Relaxed structures from a DFT study of one HF molecule in amorphous SiBCN with 8% H (modelled as Si28B24N54C8H10)

They can include metastable forms, forms that only their symmetry keeps from distorting, and reference structures, such as a clean host or a free molecule. Many lattices were held, and may come from another functional. Learned potentials proposed many of the starting structures, and made any amorphous part.

A cell of the film with one added HF (24 B, 8 C, 1 F, 11 H, 54 N and 28 Si atoms), relaxed in r2SCAN+rVV10:
126
Lattice="10.8446 0.0363 -0.2325 0.0377 11.1321 0.0623 -0.2344 0.0622 10.9848" pbc="T T T"
N 6.257 0.471 0.065
N 4.566 4.095 0.109
H 8.772 0.976 0.189
N 8.02 6.849 0.166
B 2.189 7.247 0.261
N 4.078 1.284 0.381
Si 3.381 2.839 0.355
C 7.336 4.068 0.55
N 3.613 7.69 0.493
N 8.388 1.84 0.563
H 0.197 7.722 0.755
B 5.803 4.569 0.859
N 1.151 8.056 0.894
C 1.309 11.098 1.02
B 6.23 9.032 1.292
Si 5.251 0.389 1.451
N 5.734 5.731 1.747
Si 7.269 6.701 1.681
N 5.09 9.818 1.748
Si 1.208 9.466 1.932
N 2.625 2.637 1.988
B 8.084 4.282 2.007
Si 1.572 1.286 2.101
Si 3.932 8.535 2.07
Si 7.775 1.662 2.177
N 6.971 8.287 2.281
H 2.933 5.003 2.397
N 8.595 0.257 2.596
N 8.219 5.625 2.567
N 6.106 1.214 2.651
N 2.663 9.352 2.82
N 8.377 3.158 2.898
H 8.036 10.635 2.987
N -0.018 9.65 3.107
Si 10.132 0.096 3.247
Si 4.886 5.761 3.239
N 0.359 1.463 3.293
N 3.454 4.785 3.253
N 4.401 7.399 3.345
Si 3.272 3.086 3.59
B 6.726 8.345 3.717
H 2.222 5.603 4.076
Si 5.359 0.914 4.228
Si 7.66 5.778 4.169
B 2.816 9.977 4.178
F 1.371 6.016 4.339
N 6.025 5.128 4.44
C 3.632 0.133 4.452
B 0.646 2.322 4.455
N 4.706 2.594 4.482
N 7.414 7.412 4.532
N 5.718 9.062 4.508
Si 8.767 3.325 4.612
B 4.646 8.117 4.608
N 2.04 2.633 4.735
Si 0.08 9.236 4.835
N 8.889 5.016 5.031
H 10.494 7.004 4.994
C 10.017 10.864 5.064
N 10.406 2.734 5.214
N 10.114 7.914 5.238
N 7.3 2.817 5.342
Si 5.787 3.667 5.339
C 1.833 9.122 5.291
N 6.734 11.13 5.29
H 7.004 7.446 5.466
B 6.098 9.865 5.633
Si 2.785 1.307 5.738
H 2.684 4.01 5.734
N 3.97 7.896 5.837
Si 8.415 10.842 5.861
B 2.517 7.867 5.985
H 7.36 2.163 6.111
N 2.958 4.857 6.238
B 9.111 7.963 6.236
N 1.405 0.382 6.311
Si 10.569 0.974 6.346
B 8.938 5.331 6.428
B 2.035 10.172 6.397
N 8.484 9.238 6.617
B 1.882 5.569 6.904
N 8.755 6.677 6.944
N 8.854 0.915 6.986
Si 10.697 3.571 6.965
N 5.134 3.807 6.99
N 5.904 9.401 7.05
N 2.154 6.99 7.163
N 9.123 4.125 7.254
B 3.935 4.622 7.262
Si 4.351 8.781 7.286
N 3.114 9.979 7.333
H 5.721 0.601 7.544
C 3.414 1.809 7.52
B 4.925 2.439 7.495
N 6.062 1.556 7.656
N 0.926 4.788 7.741
N 0.303 2.094 7.894
Si 7.43 9.301 7.919
Si 7.71 1.293 8.243
B 3.201 6.774 8.196
Si 3.3 0.121 8.328
B 8.192 6.646 8.262
B 8.369 4.04 8.479
Si 1.831 2.07 8.652
C 3.499 5.27 8.69
N 4.058 7.841 8.678
N 7.973 5.359 8.932
N 7.715 7.892 8.877
N 7.517 10.733 8.933
N 8.016 2.792 9.202
Si 1.85 4.84 9.315
N 1.918 0.447 9.357
N 4.639 10.977 9.382
B 4.415 5.077 9.942
N 1.984 3.2 9.998
Si 6.185 10.449 9.965
N 5.481 6.049 10.082
Si 4.704 7.631 10.262
B 7.324 7.936 10.26
B 4.734 0.77 10.402
Si 7.119 5.547 10.364
N 1.451 6.102 10.494
B 1.534 0.193 10.621
B 7.716 2.903 10.674
H 0.439 6.077 10.654
C 6.128 8.798 10.726

A cell of the film with one added HF (24 B, 8 C, 1 F, 11 H, 54 N and 28 Si atoms), relaxed in r2SCAN+rVV10:
126
Lattice="10.8446 0.0363 -0.2325 0.0377 11.1321 0.0623 -0.2344 0.0622 10.9848" pbc="T T T"
N 6.262 0.473 0.058
N 4.578 4.096 0.103
H 8.779 0.97 0.186
N 8.035 6.848 0.163
B 2.201 7.244 0.266
N 4.084 1.289 0.377
Si 3.383 2.847 0.366
C 7.348 4.066 0.545
N 3.626 7.691 0.491
N 8.398 1.835 0.562
H 0.215 7.71 0.77
B 5.811 4.574 0.853
N 1.165 8.063 0.885
C 1.29 11.101 1.007
B 6.24 9.033 1.29
Si 5.253 0.388 1.443
Si 7.284 6.705 1.677
N 5.099 9.816 1.744
N 5.774 5.729 1.754
Si 1.214 9.469 1.924
N 2.614 2.626 1.983
B 8.083 4.265 1.999
Si 1.539 1.302 2.072
Si 3.938 8.534 2.068
Si 7.774 1.652 2.171
N 6.982 8.288 2.281
N 8.593 0.25 2.598
N 6.111 1.207 2.646
N 8.272 5.633 2.565
H 9.931 5.807 2.731
N 2.671 9.361 2.811
N 8.371 3.159 2.894
H 2.673 5.211 2.895
H 8.029 10.644 3.013
F 0.057 5.784 3.094
N -0.013 9.648 3.102
Si 10.133 0.091 3.243
Si 4.871 5.748 3.227
N 0.349 1.463 3.284
N 3.505 4.75 3.269
N 4.397 7.392 3.341
Si 3.27 3.093 3.579
B 6.725 8.339 3.715
Si 5.356 0.903 4.221
Si 7.645 5.765 4.174
B 2.826 9.974 4.176
B 0.646 2.321 4.447
N 6.035 5.113 4.418
C 3.643 0.118 4.464
N 4.707 2.576 4.467
N 7.414 7.402 4.528
N 5.716 9.051 4.506
Si 8.765 3.316 4.616
B 4.644 8.104 4.608
N 2.039 2.623 4.727
Si 0.083 9.232 4.827
H 10.447 6.991 4.935
N 8.884 5.01 5.027
C 10.022 10.858 5.06
N 10.406 2.731 5.21
N 10.11 7.907 5.222
N 7.294 2.811 5.336
Si 5.775 3.658 5.319
C 1.836 9.108 5.283
N 6.742 11.119 5.283
H 7.005 7.438 5.461
B 6.099 9.858 5.628
Si 2.788 1.304 5.729
H 2.641 4.06 5.681
N 3.974 7.888 5.844
Si 8.419 10.836 5.857
B 2.524 7.869 6.001
H 7.343 2.148 6.097
N 2.905 4.881 6.23
B 9.114 7.956 6.229
N 1.409 0.373 6.305
Si 10.575 0.97 6.342
B 8.934 5.325 6.425
B 2.041 10.163 6.393
N 8.493 9.232 6.616
B 1.856 5.584 6.937
N 8.758 6.671 6.938
N 8.858 0.913 6.98
Si 10.696 3.57 6.973
N 5.102 3.812 6.96
N 5.912 9.395 7.046
N 9.115 4.117 7.247
B 3.904 4.632 7.235
N 2.141 7.006 7.182
Si 4.359 8.778 7.288
N 3.117 9.972 7.332
H 5.716 0.613 7.541
C 3.412 1.807 7.515
B 4.914 2.446 7.481
N 6.06 1.568 7.647
N 0.903 4.8 7.767
N 0.31 2.092 7.89
Si 7.436 9.299 7.915
Si 7.709 1.294 8.234
B 3.202 6.776 8.205
Si 3.301 0.119 8.323
B 8.2 6.644 8.259
B 8.37 4.036 8.478
Si 1.837 2.071 8.652
C 3.495 5.27 8.684
N 4.067 7.839 8.681
N 7.981 5.357 8.93
N 7.725 7.891 8.875
N 7.517 10.734 8.924
N 8.019 2.789 9.2
Si 1.851 4.84 9.331
N 1.919 0.444 9.351
N 4.642 10.978 9.377
B 4.422 5.072 9.934
N 1.987 3.198 10
Si 6.187 10.45 9.96
N 5.49 6.046 10.078
Si 4.713 7.63 10.264
B 7.336 7.936 10.257
B 4.738 0.775 10.396
Si 7.127 5.547 10.36
N 1.461 6.096 10.509
B 1.525 0.19 10.611
B 7.725 2.898 10.672
H 0.458 6.048 10.71
C 6.14 8.798 10.723

A cell of the film with one added HF (24 B, 8 C, 1 F, 11 H, 54 N and 28 Si atoms), relaxed in r2SCAN+rVV10:
126
Lattice="10.8446 0.0363 -0.2325 0.0377 11.1321 0.0623 -0.2344 0.0622 10.9848" pbc="T T T"
N 6.258 0.467 0.063
N 4.574 4.095 0.1
H 8.771 0.971 0.184
N 8.029 6.851 0.163
B 2.197 7.256 0.258
N 4.083 1.288 0.384
Si 3.384 2.843 0.367
C 7.342 4.067 0.547
N 3.622 7.684 0.501
N 8.388 1.835 0.56
H 0.204 7.764 0.691
B 5.808 4.577 0.854
N 1.158 8.053 0.903
C 1.287 11.096 1.011
B 6.236 9.03 1.294
Si 5.254 0.385 1.449
N 5.752 5.742 1.738
Si 7.282 6.701 1.68
N 5.094 9.813 1.751
Si 1.21 9.467 1.93
N 2.61 2.627 1.985
B 8.092 4.278 2.001
Si 1.545 1.293 2.078
Si 3.938 8.528 2.078
Si 7.778 1.657 2.175
N 6.976 8.286 2.284
N 8.6 0.253 2.596
N 8.239 5.623 2.558
N 6.114 1.202 2.651
H 2.733 5.171 2.788
N 2.667 9.353 2.816
N 8.383 3.154 2.894
H 8.04 10.626 2.974
N -0.012 9.648 3.112
Si 10.133 0.092 3.25
Si 4.888 5.744 3.228
N 0.357 1.458 3.294
N 3.523 4.736 3.264
N 4.391 7.384 3.353
Si 3.281 3.08 3.582
B 6.725 8.334 3.72
Si 5.362 0.898 4.226
Si 7.671 5.768 4.158
B 2.824 9.974 4.177
N 6.047 5.114 4.42
C 3.639 0.118 4.465
B 0.652 2.314 4.458
N 4.715 2.571 4.473
N 7.419 7.4 4.526
N 5.713 9.039 4.521
Si 8.772 3.321 4.609
B 4.644 8.091 4.62
N 2.046 2.627 4.735
Si 0.078 9.236 4.837
H 10.404 6.983 4.929
N 8.91 5.016 5.022
C 10.019 10.859 5.067
N 10.412 2.734 5.214
N 10.104 7.909 5.22
N 7.305 2.817 5.341
Si 5.786 3.659 5.316
C 1.836 9.107 5.287
N 6.732 11.116 5.289
H 7.018 7.431 5.463
B 6.096 9.851 5.638
Si 2.787 1.301 5.736
H 2.637 4.091 5.667
N 3.971 7.867 5.86
Si 8.412 10.835 5.859
B 2.527 7.875 5.995
H 7.365 2.163 6.109
N 2.899 4.906 6.229
B 9.116 7.962 6.241
N 1.408 0.369 6.313
Si 10.572 0.957 6.357
B 8.938 5.327 6.424
B 2.035 10.159 6.406
N 8.474 9.232 6.605
B 1.844 5.582 6.947
N 8.757 6.672 6.939
N 8.852 0.911 6.983
Si 10.687 3.563 6.968
N 5.096 3.813 6.952
N 5.904 9.394 7.059
N 9.112 4.118 7.246
B 3.904 4.634 7.226
N 2.105 7.024 7.202
Si 4.356 8.777 7.298
N 3.116 9.968 7.338
H 5.71 0.617 7.549
C 3.409 1.807 7.519
B 4.911 2.448 7.481
N 6.056 1.571 7.651
N 0.895 4.801 7.768
N 0.306 2.092 7.896
Si 7.439 9.299 7.92
H 0.98 7.862 7.969
Si 7.706 1.294 8.239
B 3.221 6.765 8.222
Si 3.295 0.117 8.33
B 8.206 6.647 8.263
F 0.324 8.465 8.407
B 8.37 4.038 8.479
Si 1.833 2.069 8.657
C 3.499 5.263 8.677
N 4.054 7.836 8.693
N 7.988 5.359 8.934
N 7.72 7.89 8.875
N 7.512 10.736 8.927
N 8.016 2.791 9.2
Si 1.85 4.838 9.328
N 1.918 0.449 9.358
N 4.637 10.977 9.382
B 4.426 5.066 9.93
N 1.985 3.203 10.003
Si 6.183 10.446 9.962
N 5.489 6.043 10.068
Si 4.714 7.622 10.278
B 7.333 7.936 10.257
B 4.735 0.771 10.402
Si 7.13 5.547 10.363
N 1.45 6.141 10.45
H 0.429 6.19 10.514
B 1.512 0.181 10.61
B 7.718 2.901 10.673
C 6.134 8.796 10.726

A cell of the film with one added HF (24 B, 8 C, 1 F, 11 H, 54 N and 28 Si atoms), relaxed in r2SCAN+rVV10:
126
Lattice="10.8446 0.0363 -0.2325 0.0377 11.1321 0.0623 -0.2344 0.0622 10.9848" pbc="T T T"
N 6.256 0.466 0.06
N 4.571 4.092 0.096
H 8.774 0.97 0.173
N 8.025 6.844 0.151
B 2.191 7.238 0.264
N 4.079 1.287 0.379
Si 3.379 2.846 0.365
N 8.389 1.833 0.549
C 7.34 4.062 0.539
N 3.614 7.683 0.491
B 5.802 4.57 0.849
H 0.199 7.713 0.764
N 1.153 8.045 0.905
C 1.298 11.092 1.015
B 6.233 9.024 1.285
Si 5.248 0.381 1.444
N 5.753 5.729 1.741
Si 7.28 6.693 1.67
N 5.094 9.808 1.745
Si 1.212 9.462 1.932
N 2.618 2.627 1.988
B 8.09 4.27 1.993
Si 1.557 1.29 2.084
Si 3.936 8.523 2.069
Si 7.771 1.647 2.16
N 6.98 8.279 2.272
N 8.245 5.616 2.549
N 8.597 0.244 2.575
N 6.111 1.199 2.643
N 2.67 9.349 2.815
N 8.376 3.145 2.888
H 2.675 5.236 2.99
H 8.04 10.618 2.961
N -0.016 9.647 3.109
Si 10.129 0.094 3.237
Si 4.884 5.744 3.229
N 0.354 1.46 3.285
N 3.517 4.748 3.295
N 4.4 7.386 3.343
Si 3.276 3.09 3.585
B 6.74 8.332 3.709
Si 7.67 5.767 4.145
Si 5.358 0.902 4.221
B 2.826 9.971 4.176
B 0.654 2.311 4.45
N 6.058 5.118 4.425
H 10.39 5.351 4.391
C 3.642 0.116 4.462
N 4.719 2.576 4.466
F 0.526 5.429 4.499
N 7.448 7.402 4.517
N 5.732 9.036 4.51
Si 8.768 3.293 4.601
B 4.651 8.098 4.609
N 2.045 2.614 4.73
Si 0.085 9.255 4.839
N 8.953 5.015 4.99
C 10.009 10.871 5.055
N 10.405 2.715 5.213
H 10.661 7.071 5.173
Si 5.78 3.664 5.323
N 10.147 7.937 5.282
C 1.838 9.115 5.281
N 6.73 11.124 5.281
N 7.306 2.832 5.35
H 7.032 7.433 5.448
B 6.095 9.856 5.628
Si 2.784 1.3 5.733
H 2.651 4.075 5.654
N 3.971 7.891 5.84
Si 8.407 10.843 5.852
B 2.521 7.868 5.992
H 7.37 2.188 6.127
N 2.914 4.87 6.236
B 9.109 7.969 6.238
N 1.4 0.373 6.306
Si 10.565 0.973 6.339
B 8.947 5.327 6.421
B 2.034 10.164 6.396
N 8.463 9.235 6.603
B 1.85 5.576 6.913
N 8.755 6.667 6.93
N 8.848 0.912 6.98
Si 10.694 3.566 6.967
N 5.108 3.807 6.964
N 5.893 9.406 7.049
N 9.104 4.118 7.229
B 3.904 4.622 7.235
N 2.132 7 7.166
Si 4.346 8.778 7.288
N 3.105 9.971 7.337
H 5.711 0.606 7.536
C 3.407 1.804 7.517
B 4.912 2.442 7.481
N 6.055 1.56 7.647
N 0.896 4.797 7.757
N 0.299 2.091 7.894
Si 7.418 9.299 7.911
Si 7.701 1.288 8.235
B 3.191 6.769 8.195
Si 3.294 0.119 8.327
B 8.19 6.639 8.254
B 8.363 4.035 8.468
Si 1.829 2.07 8.655
C 3.488 5.266 8.679
N 4.051 7.835 8.677
N 7.975 5.354 8.922
N 7.713 7.886 8.863
N 7.51 10.729 8.926
N 8.014 2.789 9.19
Si 1.844 4.838 9.319
N 1.912 0.444 9.355
N 4.635 10.977 9.379
B 4.414 5.069 9.928
N 1.979 3.199 10.001
Si 6.179 10.444 9.96
N 5.482 6.042 10.067
B 7.323 7.93 10.248
Si 4.7 7.622 10.259
B 4.733 0.772 10.398
Si 7.118 5.542 10.354
N 1.444 6.11 10.482
B 1.526 0.187 10.617
H 0.431 6.096 10.63
B 7.716 2.899 10.663
C 6.127 8.791 10.717

A cell of the film with one added HF (24 B, 8 C, 1 F, 11 H, 54 N and 28 Si atoms), relaxed in r2SCAN+rVV10:
126
Lattice="11.104 -0.0794 -0.009 -0.0814 11.1302 0.3757 -0.0096 0.3697 10.8631" pbc="T T T"
Si 5.939 3.828 0.32
N 5.604 5.482 0.301
N 10.896 7.182 0.259
C 2.484 7.519 0.487
N 3.839 10.15 0.515
N 9.082 8.942 0.554
B 8.118 7.819 0.724
N 10.771 3.301 0.753
N 2.268 4.768 0.789
N 10.938 10.324 1.143
H 5.462 5.825 1.258
B 2.199 6.131 1.271
Si 5.732 8.336 1.266
B 9.465 10.148 1.285
C 2.142 1.717 1.373
Si 3.919 2.248 1.395
Si 1.308 3.394 1.416
B 4.81 10.802 1.428
Si 2.929 9 1.592
N 8.945 0.026 1.775
Si 10.685 6.448 1.809
N 7.15 7.494 1.806
N 4.603 0.786 1.886
N 6.116 3.345 1.928
B 9.952 3.618 1.931
C 6.003 10.005 1.919
N 9.559 4.997 2.176
B 0.46 9.945 2.348
N 1.256 6.34 2.393
C 4.306 8.201 2.498
N 1.906 10.011 2.605
B 5.056 4.192 2.729
Si 2.062 0.53 2.806
N 3.898 3.342 2.781
N 9.905 7.484 2.829
Si 7.363 10.714 2.88
B 6.972 2.803 2.967
N 9.905 2.614 3.113
B 5.032 9.427 3.111
N 1.149 3.385 3.231
B 8.466 5.062 3.216
N 5.228 5.457 3.176
Si 10.024 0.106 3.268
B 0.18 2.315 3.333
B 9.571 8.771 3.359
N 0.47 0.958 3.474
N 10.64 9.675 3.47
Si 4.937 0.669 3.6
C 6.77 1.225 3.588
N 7.813 3.814 3.601
Si 7.316 7.455 3.598
Si 4.446 6.812 3.723
B 1.488 6.557 3.798
C 8.132 9.071 3.886
Si 2.736 2.968 3.952
B 9.829 6.601 3.979
N 3.169 1.199 4.095
N 8.424 6.175 4.173
N 4.89 10.094 4.408
N 2.83 6.553 4.519
N 8.927 0.106 4.622
Si 9.114 3.123 4.582
C 0.146 6.379 4.643
N 5.857 7.544 4.563
B 7.833 1.117 4.743
H 5.97 4.059 4.998
B 8.11 9.954 5.131
Si 0.622 4.6 5.197
N 2.307 3.897 5.335
H 2.778 0.5 5.402
Si 5.639 8.94 5.544
N 8.143 2.182 5.662
N 10.239 3.82 5.683
N 5.95 3.567 5.899
Si 2.873 5.438 5.861
N 7.089 9.725 6.116
H 0.883 9.192 6.156
B 7.329 3.192 6.314
Si 0.143 6.947 6.454
F 2.5 11.128 6.629
N 4.344 5.375 6.678
N 1.209 5.54 6.774
B 5.078 4.077 6.886
H 8.916 6.716 6.877
N 4.788 8.288 6.872
N 0.741 8.527 6.917
H 7.061 10.238 6.994
Si 9.65 4.511 7.229
N 9.781 6.253 7.159
H 4.106 8.886 7.346
N 7.988 4.016 7.363
Si 4.888 6.731 7.636
H 4.497 1.036 7.819
B 1.045 4.841 8.105
N 5.351 3.532 8.225
N 10.88 4.124 8.462
N 6.325 6.205 8.479
Si 6.788 4.487 8.55
Si 1.194 8.95 8.561
N 4.278 1.245 8.795
N 2.269 5.075 8.822
B 2.443 6.5 8.871
N 3.729 7.037 8.864
N 2.823 9.617 9.04
B 4.674 2.595 9.167
N 1.253 7.315 9.151
H 8.533 7.526 9.608
N -0.077 9.681 9.605
H 9.365 1.408 9.671
N 10.382 1.486 9.659
N 1.785 0.65 9.924
Si 11.005 3.1 9.911
Si 3.178 11.096 9.877
Si 3.722 8.35 9.975
N 1.597 3.053 10.095
N 7.281 3.969 10.112
Si 6.33 6.929 10.084
Si 2.809 4.275 10.209
N 7.969 7.327 10.434
N 5.408 8.396 10.423
Si 0.131 11.242 10.374
H 8.098 4.455 10.496
C 4.379 3.307 10.58
B 1.13 7.582 10.567
B 10.304 8.804 10.674
B 1.888 1.81 10.768

A cell of the film with one added HF (24 B, 8 C, 1 F, 11 H, 54 N and 28 Si atoms), relaxed in r2SCAN+rVV10:
126
Lattice="11.104 -0.0794 -0.009 -0.0814 11.1302 0.3757 -0.0096 0.3697 10.8631" pbc="T T T"
Si 5.927 3.842 0.32
N 5.595 5.505 0.305
N 10.895 7.184 0.257
C 2.481 7.531 0.48
N 3.846 10.135 0.502
N 9.082 8.944 0.559
B 8.12 7.825 0.723
N 10.773 3.303 0.754
N 2.256 4.776 0.788
N 10.938 10.324 1.146
H 5.495 5.836 1.275
B 2.195 6.137 1.266
Si 5.736 8.332 1.279
B 9.464 10.153 1.287
C 2.134 1.719 1.381
Si 3.912 2.251 1.396
Si 1.307 3.399 1.434
B 4.818 10.804 1.415
Si 2.926 9.006 1.595
N 8.945 0.028 1.777
Si 10.685 6.449 1.809
N 7.152 7.488 1.802
N 4.615 0.79 1.865
N 6.114 3.356 1.923
B 9.951 3.618 1.929
C 6.007 10.003 1.913
N 9.56 4.998 2.174
N 1.258 6.352 2.389
B 0.463 9.951 2.352
C 4.306 8.197 2.491
N 1.91 10.017 2.607
B 5.053 4.199 2.724
Si 2.074 0.535 2.838
N 3.89 3.361 2.77
N 9.905 7.485 2.828
Si 7.36 10.722 2.882
B 6.967 2.804 2.963
N 9.904 2.613 3.109
B 5.033 9.427 3.105
B 8.465 5.06 3.215
N 5.237 5.463 3.171
Si 10.022 0.107 3.269
B 0.177 2.313 3.339
N 1.147 3.387 3.252
B 9.57 8.774 3.36
N 0.467 0.958 3.481
N 10.642 9.676 3.474
Si 4.912 0.673 3.599
C 6.76 1.224 3.584
N 7.812 3.813 3.597
Si 7.318 7.453 3.602
Si 4.447 6.81 3.722
B 1.491 6.559 3.797
C 8.131 9.071 3.883
Si 2.755 2.944 3.961
B 9.831 6.599 3.975
N 3.188 1.205 4.072
N 8.426 6.173 4.172
N 4.891 10.089 4.398
N 2.832 6.552 4.517
N 8.923 0.105 4.62
Si 9.111 3.119 4.578
C 0.148 6.373 4.636
N 5.857 7.543 4.559
B 7.824 1.114 4.742
H 5.975 4.061 5
B 8.104 9.953 5.134
Si 0.631 4.58 5.164
N 2.317 3.891 5.336
Si 5.648 8.942 5.539
N 8.142 2.18 5.658
N 10.244 3.815 5.674
N 5.955 3.571 5.901
Si 2.871 5.432 5.86
H 0.78 9.191 6.141
N 7.085 9.727 6.117
B 7.331 3.186 6.314
Si 0.141 6.931 6.446
N 4.342 5.37 6.68
N 1.214 5.539 6.769
B 5.08 4.073 6.888
H 8.916 6.706 6.868
N 4.789 8.277 6.861
N 0.723 8.526 6.913
H 7.058 10.172 7.035
Si 9.656 4.501 7.221
N 9.781 6.244 7.154
N 7.995 4.008 7.365
H 4.15 8.888 7.372
Si 4.887 6.725 7.628
H 4.716 0.967 7.938
B 1.048 4.84 8.099
N 5.358 3.529 8.226
N 10.884 4.12 8.458
Si 6.794 4.479 8.548
N 6.324 6.199 8.475
Si 1.173 8.946 8.561
N 4.268 1.262 8.807
N 2.268 5.079 8.822
B 2.444 6.502 8.866
N 3.729 7.045 8.86
N 2.815 9.642 9.005
F 6.389 10.355 8.963
N 1.253 7.319 9.147
B 4.662 2.612 9.173
H 6.063 9.617 9.543
H 9.369 1.4 9.597
N 10.384 1.486 9.65
H 8.528 7.551 9.596
N 11.025 9.605 9.599
N 1.786 0.651 9.934
Si 11.005 3.1 9.91
Si 3.179 11.111 9.88
Si 3.702 8.364 9.962
N 1.596 3.05 10.089
N 7.274 3.982 10.117
Si 6.34 6.916 10.073
Si 2.798 4.279 10.212
N 7.967 7.344 10.422
N 5.425 8.424 10.391
Si 0.129 11.245 10.38
H 8.098 4.45 10.505
C 4.366 3.328 10.581
B 1.127 7.586 10.565
B 10.301 8.808 10.679
B 1.883 1.816 10.777

A cell of the film with one added HF (24 B, 8 C, 1 F, 11 H, 54 N and 28 Si atoms), relaxed in r2SCAN+rVV10:
126
Lattice="11.104 -0.0794 -0.009 -0.0814 11.1302 0.3757 -0.0096 0.3697 10.8631" pbc="T T T"
Si 5.907 3.832 0.329
N 5.623 5.488 0.295
N 10.893 7.181 0.254
C 2.479 7.532 0.476
N 3.847 10.141 0.505
N 9.081 8.943 0.556
B 8.119 7.823 0.721
N 10.774 3.302 0.751
N 2.26 4.772 0.786
N 10.938 10.318 1.147
H 5.521 5.826 1.262
B 2.196 6.138 1.262
Si 5.733 8.339 1.262
B 9.463 10.153 1.285
C 2.129 1.716 1.382
Si 3.903 2.241 1.398
Si 1.306 3.4 1.434
B 4.823 10.803 1.417
Si 2.928 9.006 1.594
N 8.953 0.025 1.785
Si 10.683 6.448 1.804
N 7.15 7.491 1.8
N 4.615 0.788 1.869
N 6.12 3.349 1.924
B 9.953 3.618 1.928
C 6.006 10.001 1.923
N 9.555 4.996 2.17
N 1.257 6.347 2.386
B 0.464 9.947 2.353
C 4.305 8.2 2.492
N 1.911 10.017 2.608
B 5.052 4.197 2.724
Si 2.072 0.532 2.84
N 3.891 3.357 2.767
N 9.905 7.483 2.825
Si 7.361 10.726 2.875
B 6.969 2.8 2.967
N 9.905 2.617 3.109
B 5.035 9.425 3.107
B 8.463 5.06 3.213
N 5.236 5.461 3.169
Si 10.025 0.097 3.273
B 0.176 2.311 3.339
N 1.147 3.385 3.253
B 9.574 8.77 3.36
N 0.465 0.957 3.484
N 10.648 9.669 3.48
Si 4.911 0.671 3.6
C 6.762 1.223 3.586
N 7.81 3.812 3.599
Si 7.318 7.455 3.594
Si 4.447 6.813 3.716
B 1.49 6.557 3.793
C 8.135 9.068 3.885
Si 2.755 2.943 3.961
B 9.829 6.597 3.973
N 3.188 1.205 4.074
N 8.425 6.172 4.169
N 4.889 10.09 4.405
N 2.832 6.551 4.514
N 8.925 0.104 4.625
Si 9.112 3.12 4.577
C 0.148 6.37 4.635
N 5.859 7.543 4.559
B 7.828 1.114 4.741
H 5.976 4.053 4.998
B 8.108 9.952 5.128
Si 0.631 4.578 5.163
N 2.32 3.891 5.336
Si 5.645 8.941 5.535
N 8.143 2.18 5.66
N 10.244 3.813 5.676
N 5.954 3.568 5.903
Si 2.871 5.434 5.856
H 0.779 9.19 6.141
N 7.09 9.723 6.116
B 7.331 3.183 6.316
Si 0.143 6.93 6.446
N 4.344 5.375 6.676
N 1.214 5.537 6.768
B 5.075 4.076 6.882
H 8.917 6.7 6.858
N 4.795 8.285 6.866
N 0.725 8.524 6.913
H 7.069 10.234 6.996
Si 9.66 4.5 7.223
N 9.78 6.242 7.153
N 7.992 4.009 7.369
H 4.132 8.883 7.365
Si 4.884 6.73 7.629
H 4.606 1.012 7.858
B 1.049 4.838 8.099
N 5.349 3.535 8.226
N 10.886 4.117 8.458
Si 6.778 4.5 8.527
N 6.326 6.206 8.478
Si 1.176 8.943 8.563
N 4.263 1.254 8.789
N 2.271 5.077 8.82
B 2.444 6.501 8.867
N 3.728 7.044 8.858
N 2.819 9.637 9.002
N 1.252 7.315 9.146
B 4.663 2.601 9.166
H 9.366 1.377 9.65
H 8.536 7.54 9.6
N -0.077 9.682 9.608
N 10.389 1.479 9.655
F 7.49 1.407 9.838
N 1.789 0.644 9.936
Si 11.01 3.086 9.907
Si 3.179 11.101 9.88
H 7.452 2.394 9.961
Si 3.722 8.363 9.966
N 1.601 3.044 10.085
N 7.267 3.946 10.107
Si 6.335 6.943 10.077
Si 2.797 4.274 10.209
N 7.974 7.331 10.425
N 5.408 8.4 10.416
Si 0.131 11.244 10.381
H 8.082 4.431 10.5
C 4.366 3.31 10.58
B 1.126 7.586 10.563
B 10.3 8.807 10.679
B 1.883 1.809 10.777
